Relaxed surfaces of MoTa7Si16 (P222)

Miller indices refer to the conventional cell with roughly a = 8.5 Å, b = 4.7 Å, c = 8.6 Å. A slab's termination, or an adsorbate's site, needn't be the most stable one. Unless it was free, the lattice is the bulk crystal's, which may come from another functional.

A (311) slab (5 Mo, 80 Si and 35 Ta atoms), relaxed in r2SCAN with the first 40 atoms held:
120
Lattice="9.82 0 0 2.9534 15.075 0 0 0 25.0838" pbc="T T F"
Ta 1.144 0.677 10.495
Ta 6.054 0.677 10.495
Ta 2.621 8.214 10.495
Mo 7.531 8.214 10.495
Si 4.91 3.113 10.607
Si 9.82 3.111 10.61
Si 11.297 10.643 10.617
Si 6.387 10.655 10.6
Si 1.311 4.583 12.128
Si 6.22 4.591 12.133
Si 2.812 12.106 12.143
Ta 9.993 7.009 12.242
Si 7.673 12.119 12.152
Ta 11.469 14.545 12.243
Ta 5.069 7.028 12.255
Si 8.835 9.441 12.337
Ta 6.547 14.565 12.257
Si 2.452 1.915 12.37
Si 7.368 1.91 12.367
Si 3.938 9.482 12.365
Si 4.91 1.671 12.722
Si 9.82 1.673 12.719
Si 6.387 9.203 12.729
Si 11.297 9.215 12.712
Ta 3.766 4.107 12.834
Ta 8.676 4.107 12.834
Mo 5.242 11.645 12.834
Ta 10.152 11.645 12.834
Si 2.621 6.543 12.946
Si 7.531 6.541 12.949
Si 4.098 14.086 12.939
Si 9.008 14.074 12.956
Si 2.431 0.475 14.491
Si 7.389 0.461 14.482
Si 3.931 8.021 14.472
Si 8.843 8.014 14.466
Ta 1.304 2.921 14.596
Ta 6.227 2.901 14.582
Ta 7.704 10.44 14.581
Ta 2.78 10.459 14.594
Si 7.401 5.109 7.548
Si 3.946 12.671 7.517
Si 8.857 12.653 7.522
Si 3.659 2.496 7.616
Si 8.577 2.524 7.632
Si 2.395 5.103 7.563
Si 5.159 10 7.595
Si 10.065 10.009 7.605
Ta 4.798 0.082 7.806
Ta 9.709 0.105 7.806
Ta 6.269 7.594 7.776
Ta 11.173 7.612 7.813
Si 1.168 2.322 8.016
Si 6.081 2.304 7.952
Si 3.807 7.076 8.026
Si 2.659 9.809 7.968
Si 7.562 9.795 8.006
Si 10.2 14.641 8.049
Si 8.717 7.084 8.111
Si 5.287 14.643 8.066
Ta 4.928 4.704 8.281
Mo 9.818 4.72 8.35
Ta 6.412 12.236 8.271
Ta 11.325 12.236 8.275
Si 3.587 1.13 9.795
Si 8.492 1.142 9.785
Si 5.094 8.652 9.781
Si 9.937 8.671 9.778
Ta 2.468 3.554 9.941
Ta 7.359 3.568 9.915
Ta 3.933 11.09 9.89
Ta 8.834 11.103 9.907
Si 1.332 6.008 10.027
Si 6.254 6.057 10.02
Si 2.815 13.558 10.021
Si 7.723 13.561 10.023
Si 3.783 5.785 10.35
Si 8.687 5.773 10.377
Si 5.259 13.314 10.35
Si 10.171 13.311 10.356
Si 5.068 5.344 14.728
Si 9.975 5.352 14.721
Si 6.525 12.868 14.7
Si 11.443 12.911 14.728
Si 4.068 12.646 15.039
Mo 0.006 0.009 15.115
Si 2.603 5.107 15.073
Si 7.513 5.084 15.084
Si 8.978 12.639 15.063
Ta 4.908 0.021 15.172
Ta 6.39 7.57 15.176
Ta 11.296 7.57 15.173
Si 3.781 2.443 15.295
Si 8.695 2.463 15.273
Si 5.262 9.991 15.293
Si 10.164 10.006 15.295
Ta 3.931 6.413 16.823
Ta 8.833 6.439 16.807
Ta 5.387 13.938 16.79
Ta 10.279 13.962 16.817
Si 5.054 3.999 16.98
Si 9.916 4.005 17.015
Si 6.518 11.558 17.004
Si 11.422 11.577 17.034
Si 1.249 1.242 17.111
Si 6.21 1.321 17.074
Si 2.765 8.84 17.107
Si 7.668 8.847 17.115
Mo 7.489 3.467 17.172
Ta 4.043 11.062 17.25
Ta 2.561 3.492 17.276
Ta 8.961 11.064 17.277
Si 8.62 1.117 17.448
Si 3.693 1.106 17.453
Si 6.413 5.951 17.535
Si 5.175 8.659 17.474
Si 10.088 8.651 17.48
Si 2.935 13.635 17.491
Si 1.47 5.985 17.555
Si 7.835 13.549 17.565

A (001) slab (2 Mo, 32 Si and 14 Ta atoms), relaxed in r2SCAN with the first 24 atoms held:
48
Lattice="4.741 0 0 0 8.4921 0 0 0 29.9671" pbc="T T F"
Ta 2.37 0 11.75
Si 0 1.267 11.75
Si 2.37 2.967 11.75
Ta 0 4.246 11.75
Si 2.37 5.525 11.75
Si 0 7.225 11.75
Si 3.575 0.831 13.917
Ta 1.199 2.122 13.899
Si 3.56 3.394 13.901
Si 1.181 5.098 13.901
Ta 3.542 6.37 13.899
Si 1.166 7.661 13.917
Mo 0 0 16.05
Si 2.37 1.289 16.05
Si 0 2.97 16.05
Ta 2.37 4.246 16.05
Si 0 5.522 16.05
Si 2.37 7.203 16.05
Si 1.166 0.831 18.182
Ta 3.542 2.122 18.2
Si 1.181 3.394 18.198
Si 3.56 5.098 18.198
Ta 1.199 6.37 18.2
Si 3.575 7.661 18.182
Si 2.448 1.351 7.33
Si 4.633 2.689 7.288
Si 0.108 5.803 7.288
Si 2.293 7.141 7.33
Ta 2.37 4.246 7.474
Mo 0 0 7.638
Si 1.214 0.851 9.547
Si 1.156 3.411 9.518
Si 3.585 5.081 9.518
Si 3.527 7.641 9.547
Ta 3.555 2.127 9.636
Ta 1.186 6.365 9.636
Ta 2.37 0 20.301
Ta 0 4.246 20.32
Si 4.714 1.287 20.408
Si 2.396 2.954 20.407
Si 2.345 5.538 20.407
Si 0.027 7.205 20.408
Ta 1.195 2.12 22.438
Ta 3.546 6.372 22.438
Si 3.454 0.653 22.654
Si 3.673 3.557 22.662
Si 1.068 4.936 22.662
Si 1.287 7.839 22.654

A (101) slab (2 Mo, 32 Si and 14 Ta atoms), relaxed in r2SCAN with the first 16 atoms held:
48
Lattice="4.741 0 0 0 12.086 0 0 0 25.8125" pbc="T T F"
Ta 2.37 2.983 11.388
Ta 3.542 6.006 11.389
Ta 2.37 9.026 11.388
Ta 3.542 12.047 11.388
Si 1.181 0.856 12.292
Si 0 3.88 12.296
Si 1.166 6.9 12.32
Si 0 9.917 12.29
Si 3.56 2.053 13.504
Si 2.37 5.061 13.493
Si 3.575 8.068 13.502
Si 2.37 11.111 13.499
Ta 1.199 2.946 14.411
Mo 0 5.967 14.409
Ta 1.199 8.988 14.408
Ta 0 12.01 14.409
Si 3.571 2.142 7.538
Si 2.384 5.189 7.496
Si 3.543 8.231 7.504
Si 2.346 11.285 7.54
Ta 1.192 3.053 8.434
Ta 4.74 6.087 8.441
Ta 1.182 9.129 8.434
Mo 4.698 0.038 8.538
Si 2.353 0.934 9.248
Si 3.551 3.955 9.203
Si 2.375 6.968 9.188
Si 3.546 10.004 9.194
Si 4.719 2.056 10.437
Si 1.203 5.088 10.446
Si 4.714 8.108 10.44
Si 1.196 11.132 10.441
Si 3.596 3.888 15.334
Si 2.345 6.89 15.349
Si 2.353 0.844 15.357
Si 3.585 9.903 15.352
Si 0.005 1.992 16.597
Si 1.161 5.026 16.569
Si 0.005 8.041 16.603
Si 1.18 11.053 16.607
Ta 2.366 2.895 17.337
Ta 3.539 5.9 17.352
Ta 2.371 8.914 17.357
Ta 3.561 11.939 17.359
Si 1.18 0.741 18.286
Si 0.014 3.772 18.265
Si 1.15 6.77 18.284
Si 0.016 9.8 18.3

A (111) slab (3 Mo, 48 Si and 21 Ta atoms), relaxed in r2SCAN with the first 32 atoms held:
72
Lattice="9.7259 0 0 2.3111 9.5442 0 0 0 26.2845" pbc="T T F"
Si 2.468 3.099 11.151
Si 7.338 3.101 11.186
Si 3.605 7.889 11.196
Si 8.498 7.879 11.18
Si 2.281 0.625 11.375
Si 7.133 0.628 11.369
Si 3.418 5.402 11.365
Si 8.291 5.399 11.371
Si 9.569 2.539 12.316
Si 4.699 2.566 12.295
Si 5.85 7.338 12.304
Si 10.743 7.357 12.302
Mo 0 0 12.674
Ta 4.863 0 12.674
Ta 1.156 4.772 12.674
Ta 6.018 4.772 12.674
Ta 2.437 1.943 13.595
Ta 7.289 1.932 13.617
Ta 3.579 6.704 13.616
Ta 8.457 6.714 13.596
Si 3.746 4.145 13.977
Si 8.619 4.142 13.982
Si 4.904 8.916 13.978
Si 9.756 8.919 13.973
Si 5.027 1.305 14.915
Si 9.883 1.304 14.881
Si 6.187 6.083 14.91
Si 11.02 6.093 14.926
Si 1.107 3.606 15.095
Si 5.98 3.604 15.101
Si 2.281 8.374 15.105
Si 7.133 8.377 15.099
Si 8.206 0.008 7.421
Si 9.966 4.662 7.449
Si 11.084 7.25 7.588
Si 9.748 2.278 7.697
Si 2.39 4.216 8.466
Si 7.244 4.308 8.488
Si 8.329 9.05 8.592
Si 3.593 9.078 8.655
Ta 7.323 1.791 9.022
Ta 8.57 6.506 8.961
Ta 3.52 6.57 9.036
Mo 2.289 1.765 9.125
Si 4.852 1.189 9.94
Ta 4.758 3.743 9.884
Ta 9.61 3.697 9.925
Si 6.082 5.934 9.916
Ta 5.921 8.487 9.922
Ta 10.804 8.494 9.905
Si 10.982 5.897 10.141
Si 9.791 1.14 10.199
Si 7.194 0.764 16.142
Si 8.389 5.6 16.114
Si 2.36 0.778 16.342
Si 3.558 5.53 16.332
Mo 9.714 7.746 16.278
Ta 3.689 2.975 16.394
Ta 8.542 3.005 16.354
Ta 4.824 7.76 16.365
Ta 4.903 0.169 17.249
Ta 6.112 4.958 17.237
Ta 9.612 0.203 17.295
Ta 10.85 4.892 17.263
Si 2.354 7.211 17.666
Si 7.185 7.238 17.671
Si 1.205 2.389 17.789
Si 6.033 2.461 17.884
Si 9.404 8.983 18.541
Si 8.419 4.4 18.616
Si 8.227 2.015 18.815
Si 9.845 6.681 18.755
